Relaxed structures from a DFT study of a vacancy of Sb in free-standing monolayer antimonene (buckled honeycomb)

They can include metastable forms and reference structures, such as a clean host or a free molecule. Learned potentials proposed many of the starting structures, and made any amorphous part.

A slab (Sb71, charge -1), relaxed in r2SCAN+rVV10:
71
Lattice="24.4254 0 0 -12.2127 21.153 0 0 0 18" pbc="T T F"
Sb 4.115 0.214 8.001
Sb 8.235 0.017 8.108
Sb -2.014 17.602 8.13
Sb -6.167 17.739 8.144
Sb 12.259 0.018 8.215
Sb -2.015 10.506 8.21
Sb 18.28 10.61 8.244
Sb 0.029 14.038 8.196
Sb -4.077 14.116 8.171
Sb -8.171 14.184 8.24
Sb 2.066 17.596 8.212
Sb -10.225 17.776 8.249
Sb 16.294 0.011 8.267
Sb 20.329 0.006 8.281
Sb 6.131 3.554 8.268
Sb 10.175 3.55 8.315
Sb 14.228 3.552 8.328
Sb 18.282 3.557 8.319
Sb 22.314 3.556 8.298
Sb 0.06 6.869 8.278
Sb 16.254 7.08 8.342
Sb 20.311 7.053 8.27
Sb 2.063 10.454 8.297
Sb 14.227 10.622 8.345
Sb 4.104 14.043 8.296
Sb 12.218 14.182 8.345
Sb 6.14 17.612 8.313
Sb 0.097 0.327 8.373
Sb 2.025 2.702 8.352
Sb 3.975 6.79 8.372
Sb 8.155 7.038 8.367
Sb 12.2 7.081 8.384
Sb 6.087 10.49 8.36
Sb 10.189 10.601 8.37
Sb 8.167 14.139 8.374
Sb 10.262 17.81 8.406
Sb 6.159 1.116 9.712
Sb -4.051 18.822 9.717
Sb -8.166 19.075 9.721
Sb 10.207 1.138 9.838
Sb -1.998 8.139 9.836
Sb 0 11.696 9.836
Sb -4.052 11.76 9.798
Sb 2.028 15.247 9.837
Sb -2.017 15.264 9.769
Sb -6.092 15.371 9.782
Sb -0.004 18.782 9.779
Sb 14.255 1.16 9.89
Sb 18.306 1.185 9.905
Sb 22.327 1.222 9.911
Sb 3.958 4.337 9.927
Sb 0.072 4.463 9.86
Sb 20.31 4.743 9.937
Sb 2.003 8.108 9.947
Sb 6.03 8.084 9.947
Sb 18.319 8.286 9.9
Sb 4.047 11.698 9.934
Sb 16.295 11.847 9.886
Sb 6.085 15.272 9.95
Sb 14.277 15.425 9.888
Sb 4.06 18.798 9.866
Sb 8.134 4.674 9.961
Sb 12.194 4.702 9.964
Sb 16.258 4.722 9.951
Sb 10.161 8.254 9.999
Sb 14.245 8.277 9.977
Sb 8.126 11.743 9.964
Sb 12.215 11.827 9.971
Sb 10.214 15.387 9.97
Sb 8.117 18.857 9.96
Sb 12.341 19.072 9.979

A slab (Sb71, charge -1), relaxed in r2SCAN+rVV10:
71
Lattice="24.4254 0 0 -12.2127 21.153 0 0 0 18" pbc="T T F"
Sb 12.238 0.034 8.049
Sb 0.01 14.116 8.047
Sb -2.035 17.633 8.045
Sb 2.089 17.655 8.026
Sb 16.361 0.046 8.092
Sb 2.047 10.606 8.095
Sb 4.133 14.118 8.112
Sb -4.078 21.145 8.091
Sb 20.496 0.061 8.188
Sb 5.767 3.452 8.205
Sb 10.032 3.527 8.158
Sb 14.234 3.547 8.151
Sb -1.753 3.576 8.186
Sb 18.418 3.565 8.158
Sb 3.87 6.825 8.219
Sb 8.031 7.003 8.171
Sb 12.153 7.046 8.215
Sb -4.054 7.09 8.194
Sb -0.025 7.114 8.216
Sb 16.258 7.07 8.21
Sb 6.047 10.474 8.23
Sb -2.061 10.586 8.157
Sb -4.095 14.088 8.154
Sb -6.126 17.59 8.21
Sb 6.203 17.661 8.151
Sb 0.211 0.176 8.299
Sb 10.135 10.542 8.275
Sb 14.215 10.565 8.304
Sb 18.295 10.575 8.256
Sb 8.164 14.08 8.266
Sb 12.214 14.073 8.321
Sb 16.261 14.088 8.311
Sb -10.143 17.615 8.33
Sb 10.271 17.668 8.277
Sb -8.134 21.08 8.317
Sb 0.029 18.811 9.628
Sb 10.186 1.139 9.701
Sb 14.278 1.16 9.702
Sb 18.388 1.202 9.747
Sb 0.013 11.796 9.7
Sb -2.005 15.299 9.68
Sb 2.048 15.311 9.652
Sb -4.026 18.802 9.716
Sb 4.099 18.831 9.683
Sb 6.165 1.139 9.804
Sb 22.505 1.263 9.842
Sb 3.34 4.29 9.759
Sb 7.901 4.644 9.758
Sb 12.132 4.66 9.77
Sb 16.316 4.687 9.768
Sb 20.527 4.712 9.754
Sb 0.265 4.819 9.828
Sb 5.95 8.057 9.8
Sb 10.071 8.147 9.831
Sb 18.314 8.199 9.837
Sb -2.054 8.282 9.835
Sb 2.02 8.307 9.778
Sb -4.052 11.772 9.808
Sb 4.036 11.787 9.758
Sb -6.061 15.262 9.845
Sb 6.104 15.323 9.79
Sb 8.193 18.866 9.815
Sb 14.203 8.174 9.861
Sb 8.073 11.694 9.867
Sb 12.161 11.708 9.924
Sb 16.273 11.724 9.911
Sb 10.183 15.299 9.898
Sb 14.238 15.261 9.947
Sb -8.08 18.742 9.937
Sb 12.296 18.929 9.893
Sb 2.26 1.295 9.974

A slab (Sb71, charge -1), relaxed in HSE06:
71
Lattice="24.4802 0 0 -12.2401 21.2005 0 0 0 18" pbc="T T F"
Sb -1.958 10.443 7.83
Sb -4.088 14.127 7.83
Sb -0.017 14.103 7.8
Sb 3.935 0.37 7.896
Sb 0.258 6.725 7.863
Sb 20.422 6.952 7.944
Sb 2.082 10.491 7.886
Sb 18.363 10.55 7.917
Sb 4.076 14.068 7.886
Sb 16.301 14.141 7.886
Sb 6.082 17.631 7.944
Sb -2.09 17.704 7.867
Sb 2 17.674 7.879
Sb 14.212 17.724 7.869
Sb -6.195 17.816 7.862
Sb 16.249 0.022 8.034
Sb 8.072 0.118 8.035
Sb 12.164 0.06 8.04
Sb 24.419 0.072 7.992
Sb 8.196 14.132 8.016
Sb 12.24 14.14 8.03
Sb 10.192 17.702 8.003
Sb 8.064 21.165 8.004
Sb -1.948 3.455 8.062
Sb 18.4 3.514 8.139
Sb 6.195 10.572 8.063
Sb 14.295 10.583 8.102
Sb 10.198 3.608 8.231
Sb 14.294 3.57 8.198
Sb 16.342 7.039 8.157
Sb 10.23 10.579 8.176
Sb 4.165 6.914 8.306
Sb 8.169 7.057 8.313
Sb 12.263 7.079 8.262
Sb 5.969 3.679 8.39
Sb -1.855 8.011 9.4
Sb -4.004 11.721 9.415
Sb 0.02 11.739 9.409
Sb -2.044 15.303 9.416
Sb 2.003 15.278 9.429
Sb -6.135 15.387 9.419
Sb -8.292 19.081 9.4
Sb 1.823 1.645 9.48
Sb 0.451 4.279 9.506
Sb 4.052 11.74 9.53
Sb 6.069 15.271 9.536
Sb 14.325 15.39 9.521
Sb -0.045 18.815 9.511
Sb 4.025 18.8 9.537
Sb -4.125 18.873 9.501
Sb 22.345 1.1 9.623
Sb 1.989 8.192 9.586
Sb 18.482 8.249 9.603
Sb 16.403 11.827 9.56
Sb 10.211 15.357 9.623
Sb 8.094 18.8 9.587
Sb 12.256 18.893 9.572
Sb 14.224 1.143 9.693
Sb 18.308 1.116 9.672
Sb 5.993 1.166 9.701
Sb 10.134 1.174 9.705
Sb 20.507 4.691 9.669
Sb 8.162 11.829 9.689
Sb 12.29 11.829 9.705
Sb 12.271 4.711 9.848
Sb 16.389 4.699 9.784
Sb 6.114 8.316 9.828
Sb 14.354 8.282 9.787
Sb 8.145 4.703 9.917
Sb 10.229 8.278 9.864
Sb 4.131 4.832 10.2

A slab (Sb71, charge -1, net moment 2 μB), relaxed in HSE06:
71
Lattice="24.4802 0 0 -12.2401 21.2005 0 0 0 18" pbc="T T F"
Sb 8.14 0.012 8.126
Sb 12.235 0.016 8.127
Sb 16.326 0.016 8.126
Sb 20.421 0.011 8.124
Sb 0.065 0.077 8.145
Sb 4.015 0.077 8.145
Sb -1.937 3.549 8.145
Sb 6.019 3.548 8.146
Sb 0.037 6.973 8.147
Sb 4.044 6.973 8.143
Sb 2.041 10.579 8.124
Sb -0.011 14.123 8.126
Sb 4.092 14.122 8.128
Sb -2.056 17.664 8.127
Sb 2.04 17.668 8.095
Sb 6.137 17.664 8.128
Sb 10.185 3.553 8.183
Sb 14.28 3.558 8.214
Sb 18.377 3.553 8.18
Sb -4.069 7.062 8.199
Sb 8.15 7.061 8.202
Sb -2.049 10.579 8.18
Sb 6.131 10.578 8.185
Sb -4.101 14.122 8.214
Sb 8.182 14.121 8.218
Sb -10.2 17.676 8.201
Sb -6.144 17.67 8.182
Sb 10.225 17.67 8.183
Sb 12.239 7.076 8.278
Sb 16.32 7.076 8.276
Sb 10.208 10.595 8.28
Sb 14.28 10.6 8.319
Sb 18.352 10.596 8.276
Sb 12.249 14.128 8.28
Sb 16.312 14.128 8.278
Sb 6.097 1.189 9.729
Sb 10.186 1.168 9.739
Sb 18.376 1.169 9.736
Sb 22.463 1.19 9.728
Sb 2.041 1.333 9.746
Sb 0.138 4.633 9.744
Sb 3.94 4.632 9.74
Sb 2.042 8.222 9.728
Sb 0.016 11.771 9.737
Sb 4.065 11.771 9.739
Sb 2.04 15.316 9.705
Sb 0.004 18.844 9.705
Sb 4.077 18.844 9.705
Sb -4.079 18.862 9.739
Sb 8.16 18.862 9.739
Sb 14.281 1.16 9.751
Sb 8.086 4.684 9.767
Sb 12.218 4.688 9.832
Sb 16.344 4.689 9.829
Sb 20.475 4.685 9.764
Sb -1.98 8.196 9.765
Sb 6.059 8.194 9.766
Sb -4.049 11.769 9.83
Sb 8.13 11.77 9.835
Sb -6.112 15.343 9.831
Sb -2.024 15.321 9.751
Sb 6.104 15.321 9.753
Sb 10.193 15.343 9.834
Sb -8.173 18.921 9.765
Sb 12.255 18.921 9.766
Sb 10.163 8.223 9.861
Sb 14.281 8.23 9.903
Sb 18.398 8.223 9.857
Sb 12.229 11.784 9.905
Sb 16.332 11.784 9.903
Sb 14.281 15.353 9.861

A slab (Sb71, charge -1), relaxed in HSE06:
71
Lattice="24.4802 0 0 -12.2401 21.2005 0 0 0 18" pbc="T T F"
Sb -0.004 21.176 8.045
Sb 4.079 21.175 8.03
Sb 14.277 3.554 8.097
Sb 18.349 3.556 8.143
Sb -2.058 17.607 8.135
Sb 2.038 17.59 8.075
Sb 6.138 17.604 8.123
Sb -4.079 21.184 8.126
Sb 8.159 21.182 8.1
Sb 10.209 3.554 8.166
Sb 12.237 7.09 8.228
Sb 16.321 7.092 8.221
Sb -0.005 14.026 8.211
Sb 4.085 14.026 8.209
Sb -10.199 17.803 8.232
Sb 10.273 17.785 8.245
Sb 0.117 0.32 8.289
Sb 3.968 0.321 8.3
Sb 6.179 3.538 8.305
Sb 22.384 3.54 8.285
Sb 0.083 6.786 8.339
Sb 3.998 6.785 8.343
Sb 8.17 7.038 8.275
Sb 20.391 7.042 8.263
Sb 2.04 10.435 8.31
Sb -2.022 10.494 8.289
Sb 6.103 10.493 8.291
Sb 10.216 10.618 8.259
Sb 14.279 10.643 8.258
Sb 18.345 10.62 8.254
Sb -4.101 14.131 8.258
Sb 8.183 14.13 8.258
Sb -8.175 14.202 8.257
Sb 12.255 14.201 8.259
Sb -6.19 17.787 8.252
Sb 14.283 1.15 9.637
Sb 10.234 1.147 9.695
Sb 18.329 1.148 9.67
Sb 0.017 18.825 9.661
Sb 4.066 18.827 9.652
Sb 6.204 1.154 9.831
Sb 22.354 1.154 9.808
Sb 12.271 4.685 9.763
Sb 16.294 4.684 9.751
Sb 14.282 8.262 9.833
Sb 18.353 8.255 9.848
Sb -2.012 15.291 9.801
Sb 2.041 15.278 9.751
Sb 6.092 15.294 9.796
Sb -6.137 15.394 9.844
Sb 10.217 15.397 9.843
Sb 14.281 15.434 9.846
Sb -4.035 18.86 9.767
Sb 8.115 18.864 9.75
Sb -8.226 19.073 9.837
Sb 12.305 19.076 9.831
Sb 2.038 2.019 9.851
Sb 8.243 4.693 9.882
Sb 20.317 4.69 9.86
Sb -1.985 8.088 9.869
Sb 2.039 8.084 9.946
Sb 6.064 8.09 9.875
Sb 10.208 8.256 9.858
Sb 0.012 11.7 9.872
Sb 4.068 11.701 9.871
Sb -4.074 11.751 9.856
Sb 8.154 11.752 9.858
Sb 12.243 11.834 9.859
Sb 16.318 11.834 9.856
Sb -0.012 4.415 9.962
Sb 4.087 4.416 9.97

A slab (Sb71, charge -2, net moment 1 μB), relaxed in r2SCAN+rVV10:
71
Lattice="24.4254 0 0 -12.2127 21.153 0 0 0 18" pbc="T T F"
Sb 12.24 0.017 7.846
Sb -2.039 17.594 7.848
Sb 2.058 17.614 7.824
Sb -4.062 21.145 7.821
Sb 16.342 0.024 7.904
Sb 0.084 0.114 7.948
Sb 4.015 0.071 7.872
Sb 6.014 3.533 7.861
Sb 10.149 3.557 7.937
Sb 4.015 6.92 7.93
Sb -2.073 10.619 7.943
Sb 0.005 14.041 7.897
Sb 4.089 14.073 7.9
Sb -6.15 17.634 7.947
Sb 6.142 17.626 7.908
Sb 20.419 0.049 7.975
Sb 18.263 3.532 7.953
Sb 14.23 3.569 8.004
Sb -4.007 7.011 8.03
Sb 8.153 7.036 7.985
Sb 2.023 10.496 7.958
Sb 6.108 10.526 7.987
Sb -4.12 14.094 8.006
Sb 8.177 14.083 8.011
Sb -10.16 17.625 8
Sb 10.222 17.652 7.999
Sb 12.232 7.056 8.089
Sb 16.308 7.055 8.094
Sb 10.187 10.566 8.085
Sb 14.251 10.574 8.137
Sb 18.325 10.551 8.094
Sb 12.227 14.099 8.091
Sb 16.288 14.083 8.096
Sb -1.848 3.563 8.164
Sb 0.062 6.866 8.152
Sb 6.117 1.17 9.436
Sb 2.107 1.511 9.397
Sb 3.813 4.47 9.382
Sb 0.013 18.794 9.424
Sb 10.179 1.149 9.459
Sb 14.264 1.148 9.509
Sb 8.047 4.65 9.538
Sb -0.004 11.721 9.547
Sb 4.047 11.737 9.538
Sb -2.004 15.275 9.508
Sb 2.043 15.291 9.469
Sb 6.089 15.284 9.537
Sb -4.048 18.814 9.464
Sb 4.061 18.786 9.474
Sb 22.468 1.138 9.642
Sb 18.341 1.192 9.56
Sb 20.417 4.647 9.614
Sb 12.154 4.662 9.636
Sb 16.282 4.664 9.642
Sb 6.052 8.129 9.561
Sb -1.954 8.194 9.606
Sb 2.109 8.177 9.624
Sb 8.103 11.735 9.638
Sb -4.039 11.766 9.64
Sb -6.101 15.343 9.643
Sb 10.171 15.316 9.645
Sb 8.141 18.827 9.552
Sb -8.144 18.907 9.551
Sb 12.268 18.898 9.578
Sb 10.15 8.193 9.669
Sb 14.268 8.206 9.726
Sb 18.399 8.178 9.68
Sb 16.31 11.741 9.729
Sb 12.197 11.758 9.724
Sb 14.263 15.314 9.679
Sb -0.47 4.977 10.179

A slab (Sb71, charge -2, net moment 1 μB), relaxed in r2SCAN+rVV10:
71
Lattice="24.4254 0 0 -12.2127 21.153 0 0 0 18" pbc="T T F"
Sb 2.039 10.586 7.845
Sb 2.038 17.648 7.841
Sb 12.2 0.026 7.913
Sb 16.301 0.025 7.907
Sb -1.893 3.543 7.932
Sb 5.973 3.545 7.947
Sb 0.04 6.966 7.88
Sb 4.037 6.965 7.881
Sb -0.025 14.112 7.872
Sb 4.102 14.112 7.868
Sb -6.077 17.571 7.939
Sb 10.155 17.568 7.929
Sb -2.08 17.66 7.914
Sb 6.157 17.658 7.905
Sb 8.073 0.028 7.969
Sb 20.429 0.027 7.955
Sb 10.138 3.549 8.001
Sb 18.362 3.549 7.988
Sb 14.251 3.562 8.012
Sb -4.061 7.067 7.996
Sb 8.137 7.065 8.005
Sb -2.044 10.535 7.961
Sb 6.122 10.532 7.959
Sb -4.093 14.061 8.017
Sb 8.171 14.057 8.011
Sb -10.173 17.701 8.005
Sb 0.127 0.143 8.137
Sb 3.951 0.149 8.142
Sb 12.209 7.063 8.09
Sb 16.291 7.064 8.085
Sb -6.112 10.588 8.095
Sb 10.191 10.587 8.096
Sb 14.252 10.578 8.13
Sb -8.152 14.117 8.082
Sb 12.231 14.116 8.08
Sb 0.32 4.589 9.396
Sb 3.751 4.589 9.4
Sb 2.04 15.291 9.447
Sb 14.253 1.155 9.542
Sb 18.347 1.159 9.541
Sb 2.038 8.231 9.455
Sb 0.026 11.762 9.486
Sb 4.054 11.762 9.483
Sb -2.019 15.304 9.527
Sb 6.098 15.303 9.52
Sb 0.021 18.801 9.487
Sb 4.06 18.8 9.481
Sb 8.177 18.811 9.544
Sb 10.158 1.159 9.553
Sb 6.102 1.258 9.632
Sb 22.399 1.257 9.618
Sb 8.039 4.698 9.581
Sb 12.187 4.675 9.646
Sb 16.319 4.675 9.64
Sb 20.466 4.696 9.566
Sb -1.946 8.166 9.557
Sb 6.019 8.166 9.56
Sb -6.078 15.297 9.638
Sb 10.153 15.296 9.632
Sb -4.099 18.811 9.556
Sb -8.13 18.888 9.59
Sb 12.201 18.882 9.584
Sb 10.142 8.219 9.681
Sb 14.251 8.21 9.721
Sb 18.36 8.217 9.676
Sb -4.008 11.719 9.653
Sb 8.086 11.718 9.651
Sb 12.213 11.78 9.721
Sb 16.291 11.779 9.721
Sb 14.251 15.371 9.659
Sb 2.035 0.622 10.159

A slab (Sb71, charge +1), relaxed in HSE06:
71
Lattice="24.4802 0 0 -12.2401 21.2005 0 0 0 18" pbc="T T F"
Sb 18.357 10.594 8.143
Sb 0.334 0.179 8.239
Sb 3.759 0.181 8.238
Sb 2.045 3.175 8.234
Sb -2.024 3.522 8.173
Sb 6.105 3.526 8.197
Sb 10.179 3.536 8.176
Sb 14.277 3.538 8.165
Sb 18.373 3.536 8.169
Sb 0.073 6.977 8.199
Sb 4.013 6.975 8.223
Sb 8.147 7.054 8.19
Sb 12.231 7.065 8.194
Sb 16.32 7.064 8.183
Sb 20.406 7.05 8.158
Sb -2.007 10.572 8.168
Sb 2.048 10.578 8.218
Sb 6.09 10.575 8.218
Sb 10.196 10.597 8.18
Sb 14.275 10.599 8.182
Sb 0.001 14.133 8.192
Sb 4.091 14.133 8.224
Sb 12.246 14.141 8.177
Sb 16.303 14.142 8.15
Sb -4.095 14.174 8.158
Sb 8.174 14.172 8.215
Sb -10.204 17.682 8.185
Sb -2.065 17.685 8.189
Sb 2.047 17.671 8.202
Sb 6.149 17.677 8.226
Sb -6.171 17.779 8.2
Sb 10.249 17.773 8.226
Sb -4.204 21.19 8.216
Sb -0.041 21.192 8.181
Sb 4.124 21.19 8.189
Sb 8.278 21.185 8.214
Sb -4.087 11.778 9.746
Sb 5.941 1.197 9.821
Sb 10.132 1.188 9.786
Sb 14.279 1.183 9.77
Sb 18.431 1.195 9.788
Sb 22.62 1.199 9.806
Sb 0.065 4.555 9.8
Sb 4.009 4.552 9.822
Sb 8.155 4.706 9.813
Sb 12.233 4.699 9.791
Sb 16.322 4.702 9.787
Sb 20.409 4.708 9.79
Sb -2.018 8.182 9.77
Sb 2.034 8.214 9.846
Sb 6.093 8.178 9.81
Sb 10.188 8.244 9.802
Sb 14.281 8.244 9.799
Sb 18.374 8.248 9.774
Sb -0.006 11.77 9.806
Sb 4.075 11.771 9.84
Sb 8.169 11.775 9.801
Sb 12.236 11.781 9.794
Sb 16.33 11.785 9.769
Sb -2.057 15.318 9.789
Sb 2.033 15.313 9.816
Sb 6.133 15.32 9.84
Sb 14.284 15.312 9.795
Sb -6.169 15.359 9.762
Sb 10.255 15.364 9.805
Sb -0.014 18.848 9.802
Sb -4.107 18.854 9.836
Sb 4.091 18.853 9.82
Sb -8.266 18.979 9.81
Sb 12.349 18.982 9.822
Sb 8.191 18.865 9.857

A slab (Sb71, charge +1), relaxed in HSE06:
71
Lattice="24.4802 0 0 -12.2401 21.2005 0 0 0 18" pbc="T T F"
Sb 8.138 7.048 8.138
Sb -10.195 17.694 8.138
Sb 8.158 0 8.221
Sb 12.238 0.004 8.245
Sb 16.324 0.007 8.238
Sb 20.403 0.004 8.202
Sb 0.065 0.154 8.182
Sb 4.015 0.159 8.189
Sb -1.865 3.513 8.198
Sb 5.946 3.509 8.19
Sb 10.134 3.512 8.218
Sb 14.285 3.518 8.241
Sb 18.432 3.519 8.23
Sb 0.105 6.925 8.201
Sb 3.977 6.931 8.187
Sb -4.054 7.052 8.173
Sb 12.236 7.053 8.175
Sb 16.336 7.056 8.195
Sb -1.991 10.544 8.232
Sb 6.071 10.548 8.196
Sb -6.104 10.591 8.196
Sb 2.037 10.593 8.206
Sb 10.192 10.592 8.16
Sb 14.286 10.596 8.175
Sb -8.151 14.143 8.177
Sb -4.065 14.136 8.241
Sb -0.005 14.125 8.238
Sb 4.082 14.127 8.22
Sb 8.15 14.138 8.205
Sb 12.243 14.144 8.161
Sb -6.134 17.733 8.219
Sb -2.045 17.665 8.244
Sb 2.038 17.667 8.234
Sb 6.124 17.667 8.22
Sb 10.22 17.733 8.195
Sb 6.101 1.188 9.825
Sb 18.383 1.174 9.844
Sb 22.457 1.18 9.817
Sb 2.035 1.532 9.763
Sb 0.337 4.515 9.769
Sb 3.768 4.536 9.768
Sb 8.045 4.729 9.782
Sb 12.2 4.722 9.814
Sb 16.361 4.72 9.826
Sb 20.523 4.724 9.803
Sb -1.991 8.131 9.806
Sb 6.084 8.138 9.775
Sb 2.045 8.227 9.822
Sb 10.18 8.232 9.77
Sb 14.277 8.241 9.792
Sb 18.381 8.232 9.806
Sb -4.068 11.737 9.827
Sb 8.152 11.737 9.787
Sb 0.014 11.76 9.846
Sb 4.077 11.76 9.826
Sb 12.236 11.779 9.773
Sb 16.32 11.781 9.793
Sb -6.15 15.339 9.815
Sb 2.045 15.303 9.839
Sb 6.124 15.308 9.833
Sb 10.231 15.337 9.787
Sb 14.28 15.334 9.772
Sb 4.089 18.844 9.839
Sb -8.233 18.933 9.783
Sb 8.172 18.856 9.824
Sb 12.312 18.928 9.773
Sb 10.183 1.179 9.851
Sb 14.283 1.175 9.862
Sb -2.036 15.309 9.862
Sb -0.002 18.845 9.852
Sb -4.089 18.858 9.851

A slab (Sb71, net moment 1 μB), relaxed in HSE06:
71
Lattice="24.4802 0 0 -12.2401 21.2005 0 0 0 18" pbc="T T F"
Sb 16.379 0.012 8.088
Sb 20.475 0.05 8.109
Sb 0.191 0.353 8.1
Sb 6.07 3.443 8.148
Sb 10.169 3.505 8.129
Sb 14.265 3.543 8.148
Sb 3.864 6.728 8.093
Sb 8.123 6.992 8.061
Sb 2.031 10.514 8.128
Sb 6.042 10.472 8.083
Sb 10.188 10.581 8.079
Sb 0.016 14.077 8.122
Sb 4.105 14.089 8.08
Sb 8.169 14.131 8.087
Sb 12.255 14.16 8.094
Sb -2.003 17.614 8.11
Sb 2.082 17.638 8.062
Sb -10.147 17.738 8.102
Sb 6.172 17.667 8.069
Sb 10.279 17.8 8.089
Sb -3.989 21.14 8.087
Sb 0.061 21.185 8.081
Sb 4.132 0.081 8.176
Sb -2.038 3.617 8.23
Sb 18.342 3.574 8.171
Sb -0.074 7.026 8.24
Sb 12.21 7.057 8.151
Sb 16.286 7.086 8.211
Sb 20.351 7.096 8.236
Sb -2.083 10.6 8.193
Sb 14.261 10.614 8.173
Sb 18.327 10.622 8.217
Sb -4.096 14.148 8.186
Sb -8.166 14.173 8.18
Sb -6.115 17.71 8.178
Sb 5.978 8.023 9.624
Sb 12.355 19.084 9.644
Sb 6.259 1.107 9.746
Sb 10.263 1.135 9.707
Sb 14.326 1.156 9.708
Sb 18.406 1.183 9.721
Sb 22.509 1.22 9.75
Sb 2.284 1.613 9.726
Sb 3.834 4.282 9.717
Sb 8.11 4.687 9.73
Sb 10.12 8.231 9.699
Sb 4.073 11.733 9.702
Sb 8.115 11.716 9.659
Sb 12.185 11.807 9.72
Sb -1.996 15.283 9.749
Sb 2.075 15.287 9.683
Sb 6.132 15.308 9.683
Sb 10.228 15.384 9.667
Sb 14.248 15.384 9.731
Sb -4.006 18.821 9.738
Sb 0.052 18.82 9.678
Sb 4.119 18.835 9.666
Sb 8.192 18.879 9.692
Sb 12.196 4.695 9.75
Sb 16.285 4.711 9.79
Sb 20.355 4.738 9.829
Sb 2.04 8.162 9.759
Sb -2.091 8.267 9.841
Sb 14.219 8.26 9.789
Sb 18.306 8.274 9.838
Sb 0.019 11.733 9.75
Sb -4.104 11.803 9.811
Sb 16.275 11.82 9.798
Sb -6.13 15.354 9.792
Sb -8.165 18.905 9.778
Sb -0.112 4.773 9.939

A slab (Sb71, net moment 1 μB), relaxed in HSE06:
71
Lattice="24.4802 0 0 -12.2401 21.2005 0 0 0 18" pbc="T T F"
Sb 0.179 0.348 8.103
Sb 3.869 6.728 8.083
Sb 8.126 6.989 8.074
Sb 2.036 10.523 8.131
Sb 6.042 10.476 8.093
Sb 10.189 10.581 8.087
Sb 0.02 14.083 8.144
Sb 4.104 14.097 8.119
Sb 8.161 14.134 8.114
Sb 12.251 14.156 8.097
Sb -1.996 17.618 8.132
Sb 2.087 17.644 8.121
Sb -10.153 17.732 8.086
Sb 6.168 17.67 8.133
Sb 10.266 17.797 8.116
Sb -3.982 21.144 8.099
Sb 0.067 21.188 8.134
Sb 16.38 0.01 8.161
Sb 20.47 0.045 8.165
Sb 4.136 0.08 8.152
Sb 6.072 3.447 8.164
Sb 10.169 3.505 8.164
Sb 14.267 3.539 8.199
Sb -2.041 3.61 8.243
Sb 18.339 3.566 8.215
Sb -0.072 7.031 8.217
Sb 12.212 7.053 8.175
Sb 16.289 7.084 8.241
Sb 20.347 7.095 8.247
Sb -2.084 10.605 8.195
Sb 14.267 10.609 8.188
Sb 18.33 10.62 8.241
Sb -4.094 14.146 8.197
Sb -8.163 14.165 8.185
Sb -6.112 17.705 8.169
Sb 5.975 8.021 9.627
Sb 12.362 19.078 9.646
Sb 6.249 1.099 9.746
Sb 10.254 1.135 9.742
Sb 2.29 1.609 9.706
Sb 3.82 4.287 9.712
Sb 2.04 8.159 9.744
Sb 10.119 8.235 9.713
Sb 4.073 11.727 9.721
Sb 8.117 11.71 9.673
Sb 12.187 11.806 9.726
Sb 2.069 15.283 9.727
Sb 6.134 15.3 9.73
Sb 10.234 15.376 9.686
Sb 14.248 15.384 9.726
Sb -4.015 18.82 9.743
Sb 0.043 18.82 9.725
Sb 4.118 18.832 9.738
Sb 8.2 18.873 9.748
Sb 14.323 1.16 9.772
Sb 18.411 1.188 9.784
Sb 22.52 1.223 9.779
Sb 8.106 4.692 9.754
Sb 12.192 4.7 9.787
Sb 16.287 4.717 9.833
Sb 20.364 4.743 9.85
Sb -2.08 8.265 9.833
Sb 14.218 8.261 9.811
Sb 0.02 11.729 9.757
Sb -4.096 11.804 9.826
Sb 16.276 11.82 9.815
Sb -2 15.283 9.765
Sb -6.132 15.357 9.795
Sb -8.17 18.906 9.756
Sb -0.103 4.785 9.926
Sb 18.313 8.273 9.862

A slab (Sb71, charge -1), relaxed in HSE06:
71
Lattice="24.4802 0 0 -12.2401 21.2005 0 0 0 18" pbc="T T F"
Sb -8.049 21.12 7.834
Sb 8.175 0.026 8.154
Sb -6.137 17.629 8.168
Sb -2.004 17.646 8.175
Sb 12.291 0.011 8.256
Sb -4.066 14.083 8.282
Sb 0.052 14.084 8.313
Sb 2.114 17.644 8.294
Sb 16.389 0.015 8.356
Sb 6.01 3.546 8.376
Sb 10.141 3.535 8.38
Sb 14.231 3.564 8.412
Sb 18.303 3.582 8.449
Sb -2.021 10.537 8.386
Sb 18.315 10.631 8.436
Sb -8.19 14.182 8.407
Sb 14.217 17.746 8.393
Sb 20.478 0.022 8.455
Sb 22.331 3.601 8.473
Sb 0.022 6.991 8.48
Sb 8.115 7.032 8.52
Sb 12.2 7.09 8.512
Sb 16.274 7.102 8.502
Sb 20.337 7.096 8.466
Sb 2.075 10.512 8.497
Sb 10.191 10.603 8.536
Sb 14.246 10.627 8.524
Sb 4.152 14.09 8.455
Sb 12.254 14.18 8.529
Sb 6.226 17.672 8.47
Sb 0.364 0.431 8.554
Sb 1.831 3.024 8.571
Sb 3.941 6.811 8.638
Sb 6.087 10.517 8.565
Sb 8.224 14.194 8.558
Sb 10.363 17.909 8.628
Sb 6.005 1.035 9.685
Sb -4.082 18.846 9.718
Sb -8.092 19.008 9.7
Sb -2.02 15.323 9.832
Sb 0.01 18.826 9.816
Sb 10.214 1.107 9.865
Sb 14.293 1.151 9.93
Sb -6.052 15.334 9.892
Sb 2.048 15.313 9.938
Sb 18.39 1.199 10.008
Sb 22.507 1.254 10.05
Sb 8.081 4.616 10.035
Sb 12.163 4.676 10.034
Sb -2.041 8.208 10.033
Sb -4.05 11.785 9.961
Sb -0.007 11.77 9.984
Sb 4.097 18.854 9.954
Sb -0.045 4.617 10.074
Sb 16.247 4.715 10.061
Sb 20.304 4.761 10.091
Sb 6.044 8.104 10.147
Sb 10.151 8.233 10.129
Sb 14.241 8.266 10.124
Sb 18.324 8.305 10.077
Sb 4.061 11.766 10.117
Sb 8.152 11.78 10.129
Sb 12.222 11.817 10.137
Sb 16.314 11.859 10.057
Sb 6.129 15.334 10.102
Sb 10.285 15.443 10.145
Sb 14.316 15.42 10.056
Sb 8.18 18.931 10.14
Sb 3.929 4.331 10.159
Sb 1.975 8.189 10.166
Sb 12.493 19.171 10.16
